Relaxed structures from a DFT study of the etch step *Ga + *OH + HCl(g) → *Ga-Cl + H2O(g) (HCl turning OH into H2O) on GaN(10-10), with one OH on each top Ga and one H on each top N

They can include metastable forms, forms that only their symmetry keeps from distorting, and reference structures, such as a clean host or a free molecule. Many lattices were held, and may come from another functional. Learned potentials proposed many of the starting structures, and made any amorphous part.

A slab (1 Cl, 48 Ga, 25 H, 48 N and 12 O atoms), relaxed in r2SCAN+rVV10 with the first 66 atoms held:
134
Lattice="10.8451 0 0 -4.9375 9.0948 0 0 0 27.5" pbc="T T F"
H 3.904 1.335 6
H 6.695 2.85 6.001
H -1.358 4.366 6.001
H 1.434 5.881 6
H 4.227 7.397 6
H -3.826 8.913 6
O 1.875 0.175 6.474
O 4.667 1.692 6.474
O 7.458 3.207 6.474
O -0.595 4.723 6.474
O 2.197 6.238 6.474
O 4.99 7.754 6.474
H 8.355 1.286 7.27
H 0.302 2.801 7.27
H 3.094 4.317 7.27
H 5.886 5.833 7.27
H -2.167 7.349 7.27
H 0.626 8.865 7.27
Ga 1.416 0.73 8.147
Ga 4.208 2.245 8.147
Ga 7 3.761 8.147
Ga -1.053 5.277 8.147
Ga 1.739 6.793 8.147
Ga 4.531 8.308 8.147
N 8.535 0.926 8.213
N 0.482 2.442 8.213
N 3.275 3.957 8.213
N 6.067 5.473 8.213
N -1.986 6.989 8.213
N 0.806 8.505 8.213
Ga 6.812 0.773 9.089
N 3.098 0.956 9.089
Ga -1.241 2.288 9.089
N 5.89 2.471 9.089
Ga 1.551 3.804 9.089
N -2.163 3.987 9.089
Ga 4.343 5.32 9.089
N 0.629 5.503 9.089
Ga -3.71 6.836 9.089
N 3.421 7.019 9.089
Ga -0.918 8.352 9.089
N -4.632 8.535 9.089
Ga 0.002 0.001 10.917
N 7.124 0.199 10.915
Ga 2.794 1.516 10.917
N -0.929 1.715 10.915
Ga 5.586 3.032 10.918
N 1.863 3.231 10.915
Ga -2.467 4.548 10.918
N 4.656 4.747 10.915
Ga 0.325 6.064 10.917
N -3.397 6.262 10.915
Ga 3.117 7.58 10.917
N -0.605 7.778 10.915
Ga 5.424 0.001 11.837
N 1.702 0.199 11.839
Ga 8.216 1.518 11.838
N 4.494 1.715 11.839
Ga 0.163 3.033 11.837
N 7.285 3.231 11.841
Ga 2.955 4.549 11.837
N -0.767 4.746 11.839
Ga 5.747 6.064 11.838
N 2.025 6.262 11.839
Ga -2.306 7.58 11.837
N 4.817 7.778 11.839
Ga 1.399 0.756 13.677
N 8.526 0.957 13.671
Ga 4.192 2.28 13.674
N 0.465 2.47 13.671
Ga 6.986 3.789 13.677
N 3.263 3.991 13.666
Ga -1.07 5.305 13.675
N 6.06 5.507 13.675
Ga 1.725 6.826 13.674
N -2.005 7.018 13.677
Ga 4.519 8.336 13.677
N 0.796 8.538 13.667
Ga 6.828 0.76 14.592
N 3.102 0.959 14.599
Ga -1.232 2.274 14.604
N 5.895 2.471 14.598
Ga 1.563 3.789 14.586
N -2.161 3.992 14.609
Ga 4.355 5.309 14.591
N 0.633 5.504 14.594
Ga -3.702 6.819 14.614
N 3.422 7.023 14.601
Ga -0.903 8.341 14.578
N -4.628 8.533 14.609
Ga -0.005 0.012 16.443
N 7.132 0.201 16.423
Ga 2.79 1.552 16.425
N -0.929 1.712 16.435
Ga 5.59 3.06 16.424
N 1.865 3.24 16.412
Ga -2.469 4.556 16.441
N 4.666 4.752 16.405
Ga 0.335 6.073 16.421
Ga 3.122 7.597 16.435
N -0.588 7.779 16.407
N -3.387 6.261 16.474
N 1.732 0.189 17.295
N 4.519 1.697 17.299
N 7.309 3.202 17.316
N -0.741 4.725 17.305
N 2.052 6.23 17.305
Ga -2.283 7.595 17.304
N 4.836 7.744 17.309
Ga 0.51 9.09 17.334
Ga 8.236 1.488 17.395
Ga 0.19 3.001 17.369
Ga 2.988 4.512 17.363
Ga 5.748 6.031 17.419
H 4.307 2.049 18.242
H 1.509 0.453 18.266
H 7.085 3.557 18.255
H -0.901 5.021 18.272
H 1.86 6.559 18.257
H 4.683 8.081 18.269
O 3.198 3.796 19.025
O 5.856 5.145 19.013
O 0.613 8.358 19.027
O 8.334 0.744 19.053
O 0.355 2.355 19.053
O -1.677 7.13 19.079
H -0.828 7.624 19.308
H 3.975 4.207 19.439
H 1.106 2.735 19.53
H 9.078 1.072 19.577
H 1.282 8.776 19.587
H 6.114 5.792 19.696
H -2.475 7.404 19.69
Cl -4.174 7.925 20.122

A slab (1 Cl, 48 Ga, 25 H, 48 N and 12 O atoms), relaxed in r2SCAN+rVV10 with the first 66 atoms held:
134
Lattice="10.8451 0 0 -4.9375 9.0948 0 0 0 27.5" pbc="T T F"
H 3.904 1.335 6
H 6.695 2.85 6.001
H -1.358 4.366 6.001
H 1.434 5.881 6
H 4.227 7.397 6
H -3.826 8.913 6
O 1.875 0.175 6.474
O 4.667 1.692 6.474
O 7.458 3.207 6.474
O -0.595 4.723 6.474
O 2.197 6.238 6.474
O 4.99 7.754 6.474
H 8.355 1.286 7.27
H 0.302 2.801 7.27
H 3.094 4.317 7.27
H 5.886 5.833 7.27
H -2.167 7.349 7.27
H 0.626 8.865 7.27
Ga 1.416 0.73 8.147
Ga 4.208 2.245 8.147
Ga 7 3.761 8.147
Ga -1.053 5.277 8.147
Ga 1.739 6.793 8.147
Ga 4.531 8.308 8.147
N 8.535 0.926 8.213
N 0.482 2.442 8.213
N 3.275 3.957 8.213
N 6.067 5.473 8.213
N -1.986 6.989 8.213
N 0.806 8.505 8.213
Ga 6.812 0.773 9.089
N 3.098 0.956 9.089
Ga -1.241 2.288 9.089
N 5.89 2.471 9.089
Ga 1.551 3.804 9.089
N -2.163 3.987 9.089
Ga 4.343 5.32 9.089
N 0.629 5.503 9.089
Ga -3.71 6.836 9.089
N 3.421 7.019 9.089
Ga -0.918 8.352 9.089
N -4.632 8.535 9.089
Ga 0.002 0.001 10.917
N 7.124 0.199 10.915
Ga 2.794 1.516 10.917
N -0.929 1.715 10.915
Ga 5.586 3.032 10.918
N 1.863 3.231 10.915
Ga -2.467 4.548 10.918
N 4.656 4.747 10.915
Ga 0.325 6.064 10.917
N -3.397 6.262 10.915
Ga 3.117 7.58 10.917
N -0.605 7.778 10.915
Ga 5.424 0.001 11.837
N 1.702 0.199 11.839
Ga 8.216 1.518 11.838
N 4.494 1.715 11.839
Ga 0.163 3.033 11.837
N 7.285 3.231 11.841
Ga 2.955 4.549 11.837
N -0.767 4.746 11.839
Ga 5.747 6.064 11.838
N 2.025 6.262 11.839
Ga -2.306 7.58 11.837
N 4.817 7.778 11.839
Ga 1.401 0.757 13.674
N 8.522 0.957 13.668
Ga 4.191 2.276 13.674
N 0.468 2.471 13.668
Ga 6.985 3.789 13.677
N 3.258 3.987 13.667
Ga -1.071 5.308 13.676
N 6.055 5.504 13.669
Ga 1.722 6.824 13.676
N -1.999 7.023 13.681
Ga 4.513 8.337 13.672
N 0.788 8.533 13.677
Ga 6.823 0.756 14.593
N 3.103 0.951 14.597
Ga -1.235 2.28 14.588
N 5.893 2.47 14.595
Ga 1.557 3.792 14.59
N -2.163 3.994 14.609
Ga 4.351 5.306 14.586
N 0.625 5.508 14.601
Ga -3.704 6.821 14.594
N 3.424 7.022 14.597
Ga -0.902 8.333 14.615
N -4.632 8.534 14.596
Ga -0.012 0.021 16.418
N 7.128 0.201 16.42
Ga 2.791 1.542 16.416
N -0.929 1.719 16.414
Ga 5.584 3.046 16.421
N 1.862 3.228 16.415
Ga -2.467 4.565 16.443
N 4.664 4.741 16.402
Ga 0.335 6.066 16.44
N -3.398 6.263 16.436
Ga 3.115 7.597 16.429
N -0.599 7.773 16.476
N 1.711 0.192 17.282
N 4.51 1.69 17.299
N 7.304 3.203 17.31
N -0.744 4.717 17.318
N 2.068 6.222 17.274
N 4.843 7.752 17.307
Ga 8.235 1.492 17.358
Ga 0.182 3 17.363
Ga 2.981 4.506 17.353
Ga 5.747 6.027 17.366
Ga -2.316 7.581 17.355
Ga 0.518 9.083 17.402
H 1.513 0.532 18.231
H 4.301 2.049 18.24
H 4.635 8.106 18.249
H 7.088 3.541 18.254
H -0.849 5.025 18.292
H 1.856 6.44 18.258
O 8.48 0.8 19.037
O 0.378 2.28 19.032
O 3.234 3.82 19.027
O 5.843 5.253 19.025
O 0.898 8.604 19.124
H 4.008 4.25 19.426
H 1.734 9.021 19.399
H 9.205 1.25 19.495
H 1.055 2.75 19.537
Cl -2.264 7.052 19.483
H 6.455 5.723 19.606
O 0.748 5.977 19.817
H 0.679 6.958 19.83
H 1.268 5.726 20.586

A slab (1 Cl, 48 Ga, 23 H, 48 N and 11 O atoms), relaxed in r2SCAN+rVV10 with the first 66 atoms held:
131
Lattice="10.8451 0 0 -4.9375 9.0948 0 0 0 27.5" pbc="T T F"
H 3.904 1.335 6
H 6.695 2.85 6.001
H -1.358 4.366 6.001
H 1.434 5.881 6
H 4.227 7.397 6
H -3.826 8.913 6
O 1.875 0.175 6.474
O 4.667 1.692 6.474
O 7.458 3.207 6.474
O -0.595 4.723 6.474
O 2.197 6.238 6.474
O 4.99 7.754 6.474
H 8.355 1.286 7.27
H 0.302 2.801 7.27
H 3.094 4.317 7.27
H 5.886 5.833 7.27
H -2.167 7.349 7.27
H 0.626 8.865 7.27
Ga 1.416 0.73 8.147
Ga 4.208 2.245 8.147
Ga 7 3.761 8.147
Ga -1.053 5.277 8.147
Ga 1.739 6.793 8.147
Ga 4.531 8.308 8.147
N 8.535 0.926 8.213
N 0.482 2.442 8.213
N 3.275 3.957 8.213
N 6.067 5.473 8.213
N -1.986 6.989 8.213
N 0.806 8.505 8.213
Ga 6.812 0.773 9.089
N 3.098 0.956 9.089
Ga -1.241 2.288 9.089
N 5.89 2.471 9.089
Ga 1.551 3.804 9.089
N -2.163 3.987 9.089
Ga 4.343 5.32 9.089
N 0.629 5.503 9.089
Ga -3.71 6.836 9.089
N 3.421 7.019 9.089
Ga -0.918 8.352 9.089
N -4.632 8.535 9.089
Ga 0.002 0.001 10.917
N 7.124 0.199 10.915
Ga 2.794 1.516 10.917
N -0.929 1.715 10.915
Ga 5.586 3.032 10.918
N 1.863 3.231 10.915
Ga -2.467 4.548 10.918
N 4.656 4.747 10.915
Ga 0.325 6.064 10.917
N -3.397 6.262 10.915
Ga 3.117 7.58 10.917
N -0.605 7.778 10.915
Ga 5.424 0.001 11.837
N 1.702 0.199 11.839
Ga 8.216 1.518 11.838
N 4.494 1.715 11.839
Ga 0.163 3.033 11.837
N 7.285 3.231 11.841
Ga 2.955 4.549 11.837
N -0.767 4.746 11.839
Ga 5.747 6.064 11.838
N 2.025 6.262 11.839
Ga -2.306 7.58 11.837
N 4.817 7.778 11.839
Ga 1.399 0.757 13.673
N 8.521 0.955 13.67
Ga 4.193 2.276 13.675
N 0.47 2.472 13.664
Ga 6.982 3.787 13.676
N 3.263 3.989 13.666
Ga -1.07 5.307 13.675
N 6.053 5.501 13.672
Ga 1.723 6.825 13.676
N -2.003 7.019 13.674
Ga 4.513 8.335 13.674
N 0.794 8.538 13.677
Ga 6.828 0.758 14.61
N 3.101 0.954 14.596
Ga -1.232 2.279 14.585
N 5.892 2.469 14.605
Ga 1.563 3.79 14.584
N -2.165 3.992 14.603
Ga 4.353 5.303 14.595
N 0.629 5.505 14.601
Ga 7.14 6.818 14.596
N 3.423 7.019 14.603
Ga -0.907 8.336 14.592
N -4.63 8.531 14.597
Ga 10.829 0.02 16.419
N 7.134 0.203 16.448
Ga 2.794 1.539 16.419
N -0.92 1.723 16.4
Ga 5.584 3.04 16.436
N 1.877 3.235 16.406
Ga 8.372 4.551 16.435
N 4.659 4.739 16.42
Ga 0.328 6.077 16.432
N 7.443 6.254 16.443
Ga 3.115 7.596 16.434
N -0.611 7.772 16.431
N 1.713 0.182 17.29
N 4.511 1.677 17.315
Ga 0.196 2.994 17.344
N 7.307 3.195 17.321
N -0.742 4.711 17.305
N 2.05 6.231 17.309
Ga -2.307 7.575 17.331
N 4.84 7.752 17.312
Ga 8.257 1.485 17.402
Ga 2.974 4.516 17.37
Ga 5.742 6.032 17.381
Ga 0.513 9.063 17.394
H 1.513 0.53 18.236
H 1.853 6.606 18.247
H 4.63 8.14 18.244
H 4.298 2.042 18.252
H 7.095 3.544 18.264
H -0.905 5.007 18.272
O 8.745 0.861 19.034
O 0.472 2.337 19.026
O 3.17 3.787 19.035
O 5.843 5.257 19.037
O 0.95 8.381 19.017
H 9.516 1.349 19.366
H 1.215 2.788 19.457
H 3.891 4.231 19.506
Cl -2.093 7.01 19.464
H 0.187 8.196 19.577
H 6.398 5.745 19.657

A slab (1 Cl, 48 Ga, 23 H, 48 N and 11 O atoms), relaxed in r2SCAN+rVV10 with the first 66 atoms held:
131
Lattice="10.8451 0 0 -4.9375 9.0948 0 0 0 27.5" pbc="T T F"
H 3.904 1.335 6
H 6.695 2.85 6.001
H -1.358 4.366 6.001
H 1.434 5.881 6
H 4.227 7.397 6
H -3.826 8.913 6
O 1.875 0.175 6.474
O 4.667 1.692 6.474
O 7.458 3.207 6.474
O -0.595 4.723 6.474
O 2.197 6.238 6.474
O 4.99 7.754 6.474
H 8.355 1.286 7.27
H 0.302 2.801 7.27
H 3.094 4.317 7.27
H 5.886 5.833 7.27
H -2.167 7.349 7.27
H 0.626 8.865 7.27
Ga 1.416 0.73 8.147
Ga 4.208 2.245 8.147
Ga 7 3.761 8.147
Ga -1.053 5.277 8.147
Ga 1.739 6.793 8.147
Ga 4.531 8.308 8.147
N 8.535 0.926 8.213
N 0.482 2.442 8.213
N 3.275 3.957 8.213
N 6.067 5.473 8.213
N -1.986 6.989 8.213
N 0.806 8.505 8.213
Ga 6.812 0.773 9.089
N 3.098 0.956 9.089
Ga -1.241 2.288 9.089
N 5.89 2.471 9.089
Ga 1.551 3.804 9.089
N -2.163 3.987 9.089
Ga 4.343 5.32 9.089
N 0.629 5.503 9.089
Ga -3.71 6.836 9.089
N 3.421 7.019 9.089
Ga -0.918 8.352 9.089
N -4.632 8.535 9.089
Ga 0.002 0.001 10.917
N 7.124 0.199 10.915
Ga 2.794 1.516 10.917
N -0.929 1.715 10.915
Ga 5.586 3.032 10.918
N 1.863 3.231 10.915
Ga -2.467 4.548 10.918
N 4.656 4.747 10.915
Ga 0.325 6.064 10.917
N -3.397 6.262 10.915
Ga 3.117 7.58 10.917
N -0.605 7.778 10.915
Ga 5.424 0.001 11.837
N 1.702 0.199 11.839
Ga 8.216 1.518 11.838
N 4.494 1.715 11.839
Ga 0.163 3.033 11.837
N 7.285 3.231 11.841
Ga 2.955 4.549 11.837
N -0.767 4.746 11.839
Ga 5.747 6.064 11.838
N 2.025 6.262 11.839
Ga -2.306 7.58 11.837
N 4.817 7.778 11.839
Ga 1.399 0.757 13.676
N 8.522 0.957 13.666
Ga 4.188 2.275 13.675
N 0.468 2.472 13.668
Ga 6.981 3.789 13.676
N 3.257 3.986 13.667
Ga -1.071 5.307 13.676
N 6.051 5.503 13.671
Ga 1.72 6.823 13.676
N -2.001 7.021 13.679
Ga 4.512 8.336 13.673
N 0.787 8.534 13.674
Ga 6.822 0.759 14.589
N 3.101 0.952 14.603
Ga -1.234 2.278 14.587
N 5.889 2.472 14.598
Ga 1.559 3.789 14.593
N -2.165 3.992 14.604
Ga 4.348 5.302 14.591
N 0.627 5.506 14.606
Ga 7.139 6.821 14.596
N 3.421 7.018 14.597
Ga -0.905 8.334 14.609
N -4.633 8.534 14.599
Ga 10.831 0.018 16.423
N 7.133 0.203 16.408
Ga 2.796 1.534 16.429
N -0.928 1.718 16.412
Ga 5.577 3.041 16.428
N 1.868 3.228 16.418
Ga -2.475 4.561 16.434
N 4.652 4.739 16.414
Ga 0.327 6.074 16.44
N 7.443 6.26 16.438
Ga 3.109 7.596 16.426
N -0.604 7.775 16.46
N 1.711 0.181 17.299
N 4.516 1.677 17.315
N 7.301 3.202 17.309
N -0.746 4.71 17.309
N 2.05 6.231 17.31
N 4.836 7.749 17.308
Ga 8.233 1.489 17.358
Ga 0.186 2.993 17.358
Ga 2.971 4.513 17.374
Ga 5.743 6.025 17.373
Ga -2.308 7.571 17.358
Ga 0.527 9.065 17.403
H 1.509 0.526 18.245
H 1.85 6.607 18.248
H 4.624 8.108 18.247
H 4.304 2.039 18.254
H 7.088 3.541 18.254
H -0.915 5.016 18.272
O 8.509 0.807 19.032
O 0.392 2.303 19.037
O 3.174 3.788 19.036
O 5.834 5.259 19.033
O 0.972 8.419 19.039
H 1.737 8.899 19.396
H 9.234 1.265 19.482
H 1.113 2.742 19.511
H 3.901 4.23 19.5
Cl -2.134 6.953 19.459
H 6.442 5.722 19.622
